Relaxed structures: P63/mmc Zr(10-10) on Pna21 MgGeN2(100)

2 cells of Zr(10-10) on 1 of MgGeN2(100), with [0001] along [001]; the film is strained by +1.9% and +0.4% in the plane and −0.8% along its normal. The learned potential PET-MAD placed the film on the substrate, for up to three pairs of terminations. DFT then relaxed up to 6 Å on each side of the interface, with the rest of the substrate held and the rest of the film rigid, and the same atoms of each slab alone.

The interface (Ge14Mg14N28Zr20), relaxed in r2SCAN+rVV10:
76
Lattice="5.1618 0 0 0 6.5931 0 0 0 44.8" pbc="T T F"
N 0.492 5.69 6.802
Mg 2.482 5.778 6.897
N 0.689 2.592 7.096
Ge 2.422 2.523 7.325
Mg 5.158 0.777 7.741
N 3.291 4.041 7.659
Ge 0.016 4.23 7.686
N 3.08 0.938 7.89
N 0.474 4.229 9.555
Ge 2.527 0.809 9.729
Mg 2.58 4.145 9.683
N 0.685 0.701 9.765
N 3.282 5.895 10.438
Mg 5.161 2.481 10.55
Ge 5.144 5.75 10.495
N 3.063 2.346 10.636
N 0.488 5.648 12.292
Ge 2.541 2.467 12.437
Mg 2.58 5.781 12.375
N 0.681 2.59 12.512
N 3.262 4.004 13.172
Ge 5.122 4.126 13.247
Mg 0 0.812 13.309
N 3.069 0.945 13.392
N 0.488 4.242 15.037
Mg 2.58 4.109 15.12
Ge 2.541 0.83 15.182
N 0.681 0.707 15.257
N 3.262 5.886 15.917
Ge 5.122 5.763 15.992
N 3.069 2.351 16.137
Mg 0 2.484 16.054
N 0.488 5.648 17.782
Ge 2.541 2.467 17.927
Mg 2.58 5.781 17.865
N 0.681 2.59 18.002
N 3.262 4.004 18.662
Ge 5.122 4.126 18.737
Mg 0 0.812 18.799
N 3.069 0.945 18.882
N 0.487 4.244 20.523
Mg 2.574 4.122 20.596
Ge 2.541 0.834 20.671
N 0.683 0.711 20.763
N 3.271 5.889 21.402
Ge 5.129 5.755 21.491
N 3.062 2.374 21.606
Mg 5.156 2.501 21.566
N 0.515 5.624 23.271
Mg 2.598 5.758 23.341
Ge 2.537 2.445 23.389
N 0.691 2.603 23.514
N 3.294 3.972 24.177
Mg 0.08 0.783 24.32
N 3.09 0.932 24.305
Ge 0.084 4.157 24.409
Zr 2.986 4.054 26.245
Zr 2.918 0.732 26.305
Zr 0.368 5.636 27.204
Zr 0.372 2.38 27.266
Zr 2.941 2.402 29.07
Zr 2.938 5.68 29.061
Zr 0.364 0.738 29.94
Zr 0.361 4.026 29.943
Zr 2.947 0.738 31.824
Zr 2.947 4.035 31.824
Zr 0.365 2.391 32.711
Zr 0.365 5.688 32.711
Zr 2.945 2.383 34.621
Zr 2.945 5.68 34.621
Zr 0.36 0.735 35.417
Zr 0.36 4.032 35.417
Zr 2.945 0.731 37.278
Zr 2.945 4.027 37.278
Zr 0.362 2.38 38.009
Zr 0.362 5.676 38.009

The strained slab of P63/mmc Zr(10-10) alone (Zr20), relaxed in r2SCAN+rVV10:
20
Lattice="5.1618 0 0 0 6.5931 0 0 0 25.6" pbc="T T F"
Zr 2.943 0.741 6.94
Zr 2.943 4.037 6.94
Zr 0.363 2.39 7.768
Zr 0.363 5.687 7.768
Zr 2.944 2.388 9.608
Zr 2.944 5.684 9.608
Zr 0.363 0.741 10.473
Zr 0.363 4.038 10.473
Zr 2.946 0.739 12.358
Zr 2.946 4.035 12.358
Zr 0.365 2.392 13.245
Zr 0.365 5.688 13.245
Zr 2.944 2.384 15.155
Zr 2.944 5.681 15.155
Zr 0.359 0.736 15.951
Zr 0.359 4.032 15.951
Zr 2.945 0.732 17.812
Zr 2.945 4.028 17.812
Zr 0.362 2.38 18.543
Zr 0.362 5.677 18.543
